Relaxed crystal structures

InTaO3 (R-3), relaxed in r2SCANh:
{"group": "R-3", "cell": {"a": 5.281, "c": 21.958}, "sites": [["In", "6c", 0, 0, 0.3844], ["Ta", "6c", 0, 0, 0.1701], ["O", "18f", 0.3356, 0.0429, 0.2161]]}

InNbO3 (R3m), relaxed in r2SCANh:
{"group": "R3m", "cell": {"a": 7.452, "c": 18.539}, "sites": [["In", "3a", 0, 0, 0], ["In", "9b", 0.1555, 0.8445, 0.8096], ["Nb", "3a", 0, 0, 0.4617], ["Nb", "9b", 0.166, 0.834, 0.2937], ["O", "9b", 0.1222, 0.8778, 0.3893], ["O", "9b", 0.125, 0.875, 0.6384], ["O", "9b", 0.2055, 0.7945, 0.181], ["O", "9b", 0.2065, 0.7935, 0.9315]]}

InTaO3 (R3m), relaxed in r2SCANh:
{"group": "R3m", "cell": {"a": 5.724, "c": 7.029}, "sites": [["In", "3a", 0, 0, 0], ["Ta", "3a", 0, 0, 0.496], ["O", "9b", 0.1659, 0.8341, 0.2953]]}

InTaO3 (P4mm), no spin, relaxed in r2SCANh:
{"group": "P4mm", "cell": {"a": 3.828, "c": 5.354}, "sites": [["In", "1a", 0, 0, 0], ["Ta", "1b", 0.5, 0.5, 0.5336], ["O", "1b", 0.5, 0.5, 0.2027], ["O", "2c", 0.5, 0, 0.6298]]}
